Relaxed surfaces of MgIn4Te4 (P-3m1)

Miller indices refer to the conventional cell with roughly a = 4.3 Å, c = 32.7 Å. A slab's termination, or an adsorbate's site, needn't be the most stable one. Unless it was free, the lattice is the bulk crystal's, which may come from another functional.

A (01-16) slab (32 In, 8 Mg and 32 Te atoms), relaxed in r2SCAN+rVV10 with the first 36 atoms held:
72
Lattice="4.2946 0 0 0 39.6414 0 0 0 23.8923" pbc="T T F"
Te 0 27.105 10.244
In 2.147 20.399 10.311
In 2.147 24.856 10.275
Mg 2.147 29.174 10.334
Te 0 0.377 10.448
In 0 9.241 10.411
Te 2.147 11.446 10.409
In 0 13.65 10.408
Te 2.147 15.925 10.358
In 0 18.115 10.367
Te 0 22.514 10.37
Te 0 31.267 10.409
In 2.147 2.492 10.508
In 0 4.776 10.452
Te 2.147 6.966 10.46
Mg 2.147 33.359 10.484
In 2.147 37.677 10.543
Te 0 35.429 10.574
In 0 26.95 13.349
Te 2.147 29.198 13.318
Te 0 18.019 13.432
In 2.147 20.209 13.441
In 0 22.493 13.385
Te 2.147 24.608 13.444
Mg 0 31.268 13.408
Te 2.147 2.471 13.522
In 2.147 6.87 13.526
Te 0 9.06 13.534
In 2.147 11.335 13.485
Te 0 13.54 13.483
In 2.147 15.744 13.482
Te 2.147 33.36 13.483
In 0 0.129 13.617
In 0 4.586 13.581
Mg 0 35.452 13.558
Te 2.147 37.522 13.648
Te 0 9.321 7.134
Te 2.147 25.164 7.146
Te 0 13.595 7.234
Te 2.147 20.233 7.208
In 0 22.841 7.21
Te 0 4.79 7.301
In 2.147 15.85 7.302
Te 2.147 29.262 7.304
Te 2.147 37.848 7.303
In 2.147 7.079 7.402
In 0 18.246 7.405
Mg 0 27.148 7.436
Te 2.147 33.343 7.44
In 0 0.292 7.456
In 2.147 2.66 7.52
In 2.147 11.407 7.472
In 0 35.554 7.545
Mg 0 31.281 7.587
In 2.147 29.073 16.348
Mg 2.147 33.346 16.306
In 0 13.578 16.42
In 0 22.325 16.373
In 2.147 24.694 16.436
In 2.147 6.74 16.487
In 0 17.907 16.491
Te 0 31.283 16.452
Mg 2.147 37.479 16.457
In 0 9.135 16.591
Te 2.147 20.195 16.592
Te 0 26.779 16.589
Te 0 35.364 16.588
In 2.147 2.144 16.682
Te 0 4.753 16.685
Te 2.147 11.391 16.658
Te 0 39.463 16.746
Te 2.147 15.664 16.758

A (0001) slab (8 In, 2 Mg and 8 Te atoms), relaxed in r2SCAN+rVV10 with the first 12 atoms held:
18
Lattice="4.2946 0 0 -2.1473 3.7193 0 0 0 45.1145" pbc="T T F"
Te 0 0 12.393
Mg 0 2.48 14.079
Te 2.147 1.24 15.74
In 0 0 17.615
Te 0 2.48 19.604
In 2.147 1.24 21.319
In 0 0 23.238
Te 0 2.48 25.043
In 2.147 1.24 26.951
Te 0 0 28.774
In 0 2.48 30.597
Te 2.147 1.24 32.505
In 0 0 7.109
Te 0 2.48 9.042
Mg 2.147 1.24 10.703
In 0 0 34.379
In 0 2.48 36.429
Te 2.147 1.24 37.894

A (01-18) slab (32 In, 8 Mg and 32 Te atoms), relaxed in r2SCAN+rVV10 with the first 31 atoms held:
72
Lattice="4.2946 0 0 0 44.2579 0 0 0 27.6872" pbc="T T F"
In 2.147 15.53 11.65
Te 0 35.585 11.858
In 0 13.276 12.022
In 2.147 33.482 12.093
Te 2.147 11.173 12.257
In 0 31.228 12.466
In 0 8.867 12.677
Te 2.147 29.058 12.762
Te 2.147 6.645 13.02
In 0 26.812 13.127
Mg 0 4.583 13.218
Te 2.147 2.5 13.434
Te 2.147 24.629 13.434
Mg 0 0.418 13.651
In 0 22.446 13.742
Te 2.147 42.614 13.849
Te 2.147 20.2 14.107
In 0 40.392 14.192
In 0 18.03 14.403
Te 2.147 38.086 14.612
In 2.147 15.776 14.776
In 0 35.983 14.847
Te 0 13.674 15.011
In 2.147 33.729 15.219
In 2.147 11.368 15.43
Te 0 31.559 15.515
Te 0 9.145 15.773
In 2.147 29.313 15.88
Mg 2.147 7.083 15.972
Te 0 5.001 16.188
Te 0 27.13 16.188
In 0 3.861 7.118
Te 2.147 1.594 7.443
Te 2.147 41.847 7.88
Mg 0 43.93 7.968
Te 2.147 37.79 8.251
Mg 0 39.786 8.366
In 0 35.44 8.675
Te 2.147 32.859 9.054
In 0 30.917 9.522
In 2.147 28.538 9.736
In 2.147 6.442 9.87
Te 0 26.291 9.995
Mg 2.147 2.13 10.301
Te 0 4.171 10.285
Te 0 22.027 10.484
In 2.147 24.17 10.54
Te 0 0.041 10.791
Mg 2.147 42.217 10.775
In 2.147 19.884 11.065
Te 0 17.654 11.191
Te 0 40.164 11.178
In 2.147 37.909 11.293
Mg 2.147 2.914 16.204
Te 0 0.898 16.677
In 2.147 24.974 16.693
In 2.147 42.958 16.844
Te 0 22.829 16.888
In 2.147 20.492 17.062
Te 0 40.697 17.399
In 2.147 38.615 17.545
Te 2.147 16.325 17.653
In 0 18.269 17.697
In 0 36.281 17.83
Te 2.147 34.165 18.335
In 0 31.924 18.54
In 0 27.647 19.087
Te 2.147 29.768 19.116
Te 2.147 25.567 19.695
In 0 23.213 19.925
In 2.147 20.864 20.012
Te 0 19.019 20.558

A (01-18) slab (32 In, 8 Mg and 32 Te atoms), relaxed in r2SCAN+rVV10 with the first 28 atoms held:
72
Lattice="4.2946 0 0 0 44.2579 0 0 0 25.1448" pbc="T T F"
In 2.147 18.726 10.531
In 2.147 40.623 10.742
Te 0 16.556 10.827
Te 0 38.401 11.085
In 2.147 14.31 11.192
Mg 2.147 36.338 11.283
Te 0 12.127 11.499
Te 0 34.256 11.499
Mg 2.147 32.174 11.716
In 2.147 9.944 11.807
Te 0 30.112 11.914
Te 0 7.698 12.172
In 2.147 27.89 12.257
In 2.147 5.528 12.468
Te 0 25.584 12.677
In 0 3.274 12.841
In 2.147 23.481 12.912
Te 2.147 1.171 13.075
In 0 21.227 13.284
In 0 43.123 13.495
Te 2.147 19.057 13.58
Te 2.147 40.901 13.838
In 0 16.811 13.945
Mg 0 38.839 14.036
Te 2.147 14.628 14.253
Te 2.147 36.757 14.253
Mg 0 34.674 14.469
In 0 12.445 14.561
Te 0 20.361 7.06
In 0 42.382 7.202
In 2.147 18.5 7.58
Te 2.147 40.161 7.663
In 0 16.122 7.806
Te 2.147 13.839 8.056
In 0 38.024 8.104
Te 2.147 35.835 8.252
Te 2.147 9.62 8.524
In 0 11.738 8.595
Te 2.147 31.793 8.71
Mg 0 33.824 8.713
Te 2.147 27.725 9.047
In 0 7.484 9.127
Mg 0 29.727 9.118
Te 2.147 5.149 9.425
In 0 25.51 9.569
In 0 3.08 9.847
In 0 20.988 9.952
Te 2.147 23.08 9.961
In 2.147 0.741 10.058
Te 0 42.844 10.321
Te 2.147 32.583 14.632
Te 2.147 10.293 14.982
In 0 30.332 14.975
In 0 8.061 15.254
In 2.147 5.715 15.436
In 0 26.048 15.645
Te 2.147 28.082 15.598
Te 0 3.756 15.847
In 2.147 23.716 15.891
In 2.147 1.207 16.224
Te 0 21.615 16.444
In 2.147 19.412 16.578
Mg 2.147 41.199 16.635
Te 0 43.234 16.643
Mg 2.147 37.087 17.049
Te 0 39.181 17.048
In 2.147 15.181 17.137
Te 0 17.335 17.198
Te 0 35.144 17.437
Te 0 13.087 17.662
In 2.147 32.908 17.826
In 2.147 10.848 18.091

A (11-20) slab (40 In, 10 Mg and 40 Te atoms), relaxed in r2SCAN+rVV10 with the first 18 atoms held:
90
Lattice="7.4385 0 0 0 32.7636 0 0 0 22.9293" pbc="T T F"
Te 0 0 11.465
Mg 2.48 1.687 11.465
Te 4.959 3.347 11.465
In 0 5.223 11.465
Te 2.48 7.212 11.465
In 4.959 8.926 11.465
In 0 10.845 11.465
Te 2.48 12.651 11.465
In 4.959 14.559 11.465
Te 0 16.382 11.465
In 2.48 18.205 11.465
Te 4.959 20.113 11.465
In 0 21.918 11.465
In 2.48 23.837 11.465
Te 4.959 25.552 11.465
In 0 27.541 11.465
Te 2.48 29.417 11.465
Mg 4.959 31.077 11.465
In 7.294 5.182 6.909
In 4.909 14.532 6.946
In 2.53 18.231 6.946
In 0.145 27.581 6.909
Te 4.66 3.213 7.105
Te 2.617 7.201 7.127
Te 2.203 12.605 7.132
Te 0 16.382 7.066
Te 5.236 20.159 7.132
Te 4.822 25.563 7.127
Te 2.779 29.55 7.105
Te 0 0 7.183
Mg 2.343 1.631 7.63
In 4.83 9.05 7.561
In 0.008 10.709 7.556
In 7.43 22.054 7.556
In 2.609 23.713 7.561
Mg 5.095 31.132 7.63
In 3.731 5.132 9.07
In 1.17 14.661 9.072
In 6.269 18.102 9.072
In 3.707 27.632 9.07
Mg 6.156 1.711 9.163
In 1.318 8.699 9.244
In 3.541 11.085 9.239
Te 3.719 16.382 9.23
In 3.898 21.678 9.239
In 6.12 24.064 9.244
Mg 1.282 31.052 9.163
Te 1.153 3.475 9.336
Te 6.19 7.083 9.299
Te 6.117 12.691 9.312
Te 1.322 20.073 9.312
Te 1.249 25.681 9.299
Te 6.286 29.288 9.336
Te 3.719 0 9.456
Te 3.719 0 13.473
Te 1.153 3.475 13.593
Te 6.19 7.083 13.631
Te 6.117 12.691 13.617
Te 1.322 20.073 13.617
Te 1.249 25.681 13.631
Te 6.286 29.288 13.593
In 1.318 8.699 13.685
In 3.541 11.085 13.69
Te 3.719 16.382 13.699
In 3.898 21.678 13.69
In 6.12 24.064 13.685
Mg 6.156 1.711 13.766
Mg 1.282 31.052 13.766
In 3.731 5.132 13.86
In 1.17 14.661 13.857
In 6.269 18.102 13.857
In 3.707 27.632 13.86
Mg 2.343 1.631 15.3
Mg 5.095 31.132 15.3
In 4.83 9.05 15.368
In 0.008 10.709 15.373
In 7.43 22.054 15.373
In 2.609 23.713 15.368
Te 0 0 15.746
Te 4.66 3.213 15.824
Te 2.617 7.201 15.803
Te 2.203 12.605 15.797
Te 5.236 20.159 15.797
Te 4.822 25.563 15.803
Te 2.779 29.55 15.824
Te 0 16.382 15.863
In 7.294 5.182 16.02
In 4.909 14.532 15.983
In 2.53 18.231 15.983
In 0.145 27.581 16.02

A (01-18) slab (32 In, 8 Mg and 32 Te atoms), relaxed in r2SCAN+rVV10 with the first 26 atoms held:
72
Lattice="4.2946 0 0 0 44.2579 0 0 0 25.4244" pbc="T T F"
Te 0 4.145 10.921
In 2.147 24.312 11.028
Mg 2.147 2.082 11.119
Te 0 0 11.336
Te 0 22.129 11.336
In 2.147 19.946 11.643
Mg 2.147 42.176 11.552
Te 0 40.113 11.75
Te 0 17.7 12.008
In 2.147 37.891 12.093
In 2.147 15.53 12.304
Te 0 35.585 12.513
In 0 13.276 12.677
In 2.147 33.482 12.748
Te 2.147 11.173 12.912
In 0 31.228 13.12
In 0 8.867 13.331
Te 2.147 29.058 13.416
Te 2.147 6.645 13.674
In 0 26.812 13.781
Mg 0 4.583 13.873
Te 2.147 2.5 14.089
Te 2.147 24.629 14.089
Mg 0 0.418 14.305
In 0 22.446 14.397
Te 2.147 42.614 14.503
In 0 8.123 6.995
Te 2.147 5.878 7.375
In 0 25.974 7.512
In 0 3.761 7.949
Te 2.147 23.727 7.909
Te 2.147 1.581 8.085
Te 2.147 19.502 8.343
In 0 21.64 8.449
Te 2.147 41.821 8.534
Mg 0 43.825 8.541
Te 2.147 37.76 8.925
In 0 17.451 9.004
Mg 0 39.764 8.981
Te 2.147 15.168 9.247
In 0 35.533 9.36
In 0 13.083 9.676
Te 2.147 32.996 9.746
In 2.147 10.762 9.897
Te 0 8.627 10.114
In 0 31.036 10.156
In 2.147 28.692 10.332
In 2.147 6.382 10.417
Te 0 26.481 10.62
Te 2.147 20.278 14.804
In 0 40.376 15.008
In 0 18.066 15.093
In 2.147 15.722 15.269
Te 2.147 38.131 15.31
In 0 35.996 15.527
Te 0 13.762 15.679
In 2.147 33.675 15.749
In 2.147 11.225 16.064
Te 0 31.591 16.177
Mg 2.147 6.995 16.443
In 2.147 29.307 16.421
Te 0 8.998 16.499
Mg 2.147 2.933 16.883
Te 0 4.937 16.89
In 2.147 25.118 16.975
Te 0 27.256 17.082
Te 0 0.919 17.339
Te 0 23.032 17.515
In 2.147 42.997 17.476
In 2.147 20.784 17.913
Te 0 40.881 18.05
In 2.147 38.635 18.429

A (01-12) slab (24 In, 6 Mg and 24 Te atoms), relaxed in r2SCAN+rVV10 with the first 22 atoms held:
54
Lattice="4.2946 0 0 0 33.5974 0 0 0 26.5353" pbc="T T F"
Te 0 20.163 11.233
Te 2.147 2.989 11.318
Te 0 29.785 11.591
Te 2.147 12.611 11.676
In 2.147 22.198 12.042
In 0 5.093 12.111
Mg 2.147 31.678 12.432
In 0 14.746 12.462
In 0 24.344 12.826
Te 2.147 7.307 12.88
Te 0 0 13.268
Te 2.147 16.799 13.268
In 0 9.254 13.709
Te 2.147 26.29 13.655
Mg 2.147 1.919 14.103
In 0 18.851 14.073
In 0 28.504 14.424
In 2.147 11.4 14.493
Te 0 3.813 14.945
Te 2.147 20.986 14.86
Te 2.147 30.608 15.218
Te 0 13.435 15.303
In 0 27.062 7.05
In 2.147 9.907 7.562
Te 0 12.019 7.932
Te 2.147 29.154 7.97
In 2.147 14.008 8.992
Mg 0 30.908 9.016
In 2.147 23.462 9.237
Te 0 6.375 9.355
Te 0 16.153 9.467
Te 2.147 32.887 9.637
Te 0 25.539 9.941
In 2.147 8.14 10.057
In 2.147 18.02 10.528
In 0 10.525 10.647
Mg 0 1.061 10.663
In 2.147 27.73 10.692
In 2.147 5.867 15.843
In 0 23.073 15.888
Mg 0 32.537 15.872
In 2.147 15.578 16.008
In 2.147 25.458 16.478
Te 0 8.059 16.594
Te 2.147 0.711 16.898
Te 0 17.444 17.068
Te 0 27.223 17.18
In 2.147 10.135 17.299
Mg 0 2.689 17.519
In 2.147 19.589 17.543
Te 2.147 4.444 18.565
Te 0 21.578 18.603
In 2.147 23.691 18.974
In 0 6.536 19.486

A (01-19) slab (32 In, 8 Mg and 32 Te atoms), relaxed in r2SCAN+rVV10 with the first 28 atoms held:
72
Lattice="4.2946 0 0 -2.1473 46.8393 0 0 0 24.5763" pbc="T T F"
Te 0 42.979 10.415
In 0 25.534 10.514
Te 2.147 9.735 10.703
Mg 2.147 40.931 10.734
In 2.147 23.305 11.018
In 0 7.586 11.127
Te 0 38.865 11.072
Te 0 21.157 11.441
Mg 2.147 36.8 11.411
In 2.147 5.358 11.631
Te 0 34.752 11.73
In 2.147 18.936 11.938
Te 0 3.273 11.989
In 2.147 32.554 12.203
Te 0 16.775 12.373
In 2.147 0.995 12.543
In 2.147 14.614 12.809
Te 0 30.277 12.757
Te 2.147 45.637 13.017
In 2.147 28.192 13.116
Te 0 12.393 13.305
Mg 0 43.589 13.336
In 0 25.963 13.62
In 2.147 10.244 13.728
Te 2.147 41.523 13.674
Te 2.147 23.814 14.043
Mg 0 39.458 14.012
In 0 8.016 14.232
Te 0.001 10.965 7.097
In 0 42.438 7.234
Te 0.001 24.765 7.596
In 2.148 9.141 7.791
Te 2.147 40.248 7.79
Te 0 6.896 8.032
In 2.148 22.919 8.098
Mg 0 38.333 8.307
In 0.001 20.537 8.413
Te 2.147 36.237 8.438
In 2.147 4.856 8.69
Te 2.148 18.303 8.774
Mg 0 34.23 8.946
Te 2.147 32.192 9.006
In 0 2.568 9.058
Te 2.147 0.513 9.269
In 0.001 16.244 9.379
Te 2.148 13.989 9.694
In 0 30.036 9.671
In 0 11.941 9.859
In 2.147 45.196 10.005
Te 2.147 27.613 10.217
Te 2.146 37.375 14.319
Te 2.147 5.941 14.523
In 0.001 21.504 14.471
In 0 35.166 14.73
In 0 3.516 15.081
Te 2.148 19.446 15.249
In 0 17.321 15.292
Te 2.148 33.05 15.518
Te 2.148 1.348 15.726
In 0.001 30.995 15.697
Mg 2.147 46.145 15.8
Te 2.147 15.26 15.926
In 2.148 28.682 16.041
In 0 12.979 16.282
Te 0 44.146 16.311
Mg 2.147 42.042 16.437
In 2.147 10.635 16.653
Te 0.001 26.64 16.686
Te 0 40.127 16.949
Te -0.001 8.775 17.138
In 2.148 24.419 17.142
In 2.148 37.93 17.497

A (01-13) slab (24 In, 6 Mg and 24 Te atoms), relaxed in r2SCAN+rVV10 with the first 24 atoms held:
54
Lattice="4.2946 0 0 -2.1473 34.6114 0 0 0 26.7148" pbc="T T F"
Te 0 29.445 11.26
Te 0 6.027 11.376
In 2.147 17.633 11.353
Te 0 19.838 11.912
Mg 2.147 31.416 11.898
In 2.147 8.05 11.997
In 2.147 21.947 12.503
Te 0 33.412 12.528
In 0 10.266 12.552
Te 2.147 12.375 13.144
In 0 24.163 13.058
Mg 0 0.797 13.158
In 0 14.581 13.702
Te 2.147 26.186 13.679
Te 2.147 2.769 13.796
In 0 28.469 14.211
Te 2.147 16.706 14.288
In 0 4.944 14.365
Te 2.147 30.644 14.78
Te 2.147 7.226 14.897
In 0 18.832 14.874
Te 2.147 21.037 15.433
Mg 0 32.615 15.419
In 0 9.249 15.518
In 0 26.29 7.039
Te 2.147 28.467 7.723
Mg 0 30.32 8.59
Te 2.147 32.352 8.995
In 2.147 9.261 9.185
Te 0 11.384 9.604
In 2.147 22.908 9.585
Mg 0 34.22 9.846
Te 0 25.046 10.064
Te 0 1.633 10.221
In 2.147 13.494 10.311
Te 0 15.654 10.521
In 2.147 27.307 10.575
In 2.147 3.735 10.894
In 2.147 11.625 16.067
Te 2.147 34.521 16.098
In 0 23.22 16.23
Mg 2.147 1.979 16.511
In 2.147 25.66 16.57
Te 0 13.667 16.775
In 2.147 15.864 17.147
Te 0 27.484 17.088
Te 0 3.797 17.32
In 2.147 6.068 17.765
Te 0 17.808 18.014
In 2.147 19.981 18.264
Te 0 8.31 18.435
In 2.147 10.387 18.883
Te 0 22.056 19.115
In 2.147 24.187 19.233

A (10-11) slab (48 In, 12 Mg and 48 Te atoms), relaxed in r2SCAN+rVV10 with the first 38 atoms held:
108
Lattice="8.5893 0 0 2.1473 32.974 0 0 0 25.4266" pbc="T T F"
Te 4.295 32.555 10.866
Te 8.589 32.555 10.866
In 2.147 23.545 11.091
In 6.442 23.545 11.091
In 4.295 14.186 11.276
In 8.589 14.186 11.276
In 2.147 4.77 11.455
In 6.442 4.77 11.455
Te 2.147 29.089 11.72
Te 6.442 29.089 11.72
Te 4.295 19.705 11.902
Te 8.589 19.705 11.902
In 2.147 10.357 12.089
In 6.442 10.357 12.089
Mg 4.295 1.117 12.288
Mg 8.589 1.117 12.288
Te 4.295 25.109 12.516
Te 8.589 25.109 12.516
Te 2.147 15.858 12.713
Te 6.442 15.858 12.713
Te 4.295 6.606 12.911
Te 8.589 6.606 12.911
Mg 4.295 30.599 13.139
Mg 8.589 30.599 13.139
In 2.147 21.359 13.338
In 6.442 21.359 13.338
Te 4.295 12.011 13.524
Te 8.589 12.011 13.524
Te 2.147 2.626 13.707
Te 6.442 2.626 13.707
In 2.147 26.946 13.972
In 6.442 26.946 13.972
In 4.295 17.529 14.151
In 8.589 17.529 14.151
In 2.147 8.17 14.336
In 6.442 8.17 14.336
Te 2.147 32.135 14.561
Te 6.442 32.135 14.561
Te 8.609 0.509 7.096
In 2.148 14.575 7.439
In 6.439 14.575 7.438
In 4.262 5.368 7.549
In 8.606 5.349 7.592
In 8.551 23.944 7.769
Te 4.259 29.55 7.947
Te 8.48 29.745 7.859
In 4.314 24.037 8.098
Te 6.464 19.945 8.256
Te 2.123 19.959 8.258
In 8.583 10.611 8.459
In 4.303 10.66 8.461
Mg 2.135 31.196 8.779
Mg 1.868 1.508 8.88
Mg 6.724 1.489 8.859
Te 2.067 25.787 8.911
Te 6.507 25.819 8.948
Te 4.293 16.189 9.036
Te 8.589 16.185 9.039
Te 2.139 7.071 9.098
Te 6.431 6.973 9.167
Mg 6.336 30.756 9.4
In 4.298 21.4 9.504
In 8.585 21.49 9.549
Te 4.302 2.927 9.582
Te 2.139 12.45 9.848
Te 6.45 12.467 9.857
In 8.648 27.848 9.884
In 4.243 27.672 10.047
Te 8.568 3.275 10.068
In 2.143 17.924 10.356
In 6.444 17.922 10.36
In 4.289 8.479 10.65
In 8.584 8.468 10.678
In 8.595 23.247 14.749
In 4.3 23.237 14.777
In 2.146 13.794 15.067
In 6.446 13.792 15.071
In 4.346 4.043 15.379
Te 8.611 28.44 15.358
In 8.531 3.867 15.543
Te 2.14 19.248 15.57
Te 6.45 19.266 15.579
Te 4.287 28.788 15.844
In 8.594 10.226 15.878
In 4.291 10.315 15.923
Mg 2.254 0.959 16.027
Te 6.45 24.645 16.328
Te 2.159 24.743 16.259
Te 4.296 15.526 16.39
Te 8.59 15.53 16.388
Te 2.083 5.897 16.479
Te 6.523 5.929 16.516
Mg 6.721 30.208 16.547
Mg 6.454 0.519 16.648
Mg 10.454 30.226 16.567
In 4.286 21.055 16.965
In 8.596 21.104 16.967
Te 2.125 11.77 17.171
Te 6.466 11.757 17.168
In 4.276 7.678 17.329
Te 4.33 2.165 17.48
Te 8.698 1.971 17.568
In 8.627 7.772 17.658
In 8.572 26.366 17.835
In 4.327 26.347 17.877
In 2.15 17.14 17.989
In 6.441 17.14 17.988
Te 8.57 31.207 18.331

A (10-14) slab (32 In, 8 Mg and 32 Te atoms), relaxed in r2SCAN+rVV10 with the first 27 atoms held:
72
Lattice="4.2946 0 0 0 35.9831 0 0 0 27.6311" pbc="T T F"
In 2.147 21.192 11.381
In 0 6.8 11.654
In 0 25.077 11.784
In 2.147 10.693 12.06
Mg 2.147 28.809 12.117
In 0 14.526 12.439
Mg 0 32.393 12.383
In 2.147 0.142 12.716
In 2.147 18.419 12.845
In 0 4.027 13.118
Te 0 22.241 13.219
Te 2.147 7.931 13.529
Te 2.147 26.272 13.688
Te 0 11.841 13.943
Te 0 29.832 13.943
Te 2.147 33.392 14.198
Te 2.147 15.75 14.357
Te 0 1.441 14.667
In 0 19.654 14.768
In 2.147 5.262 15.041
In 2.147 23.539 15.17
In 0 9.156 15.447
Mg 0 27.271 15.503
In 2.147 12.988 15.826
Mg 2.147 30.856 15.769
In 0 34.588 16.102
In 0 16.882 16.232
Te 0 31.85 6.84
Te 0 15.019 6.851
Te 2.147 35.943 7.281
Te 2.147 18.677 7.743
Mg 2.147 33.184 7.891
Te 0 3.807 8.009
In 0 22.414 8.192
In 2.147 26.65 8.189
In 2.147 15.915 8.438
In 2.147 7.879 8.514
In 0 12.401 8.457
In 0 1.061 8.721
Mg 0 30.426 9.105
In 0 19.671 9.418
In 2.147 5.043 9.579
Te 2.147 23.896 9.717
Te 0 9.332 10.057
Te 0 27.857 10.207
Te 2.147 13.638 10.426
Te 2.147 31.443 10.693
Te 0 35.159 10.98
Te 0 17.292 11.148
Te 2.147 2.871 11.501
In 2.147 2.462 16.621
Te 2.147 20.79 16.75
Te 0 6.424 16.947
Te 0 24.82 16.989
Te 2.147 10.385 17.339
Te 0 31.861 17.646
Te 0 14.114 17.748
Te 2.147 27.929 17.987
In 2.147 18.219 18.226
Te 2.147 35.743 18.185
In 0 3.897 18.547
Mg 2.147 24.985 18.683
Mg 0 29.41 18.659
In 0 21.589 19.002
In 2.147 7.372 19.088
In 0 11.3 19.392
In 2.147 15.427 19.501
In 2.147 33.145 19.715
In 0 1.14 19.969
Te 0 18.955 20.079
Te 2.147 4.566 20.344
Te 2.147 22.936 20.462
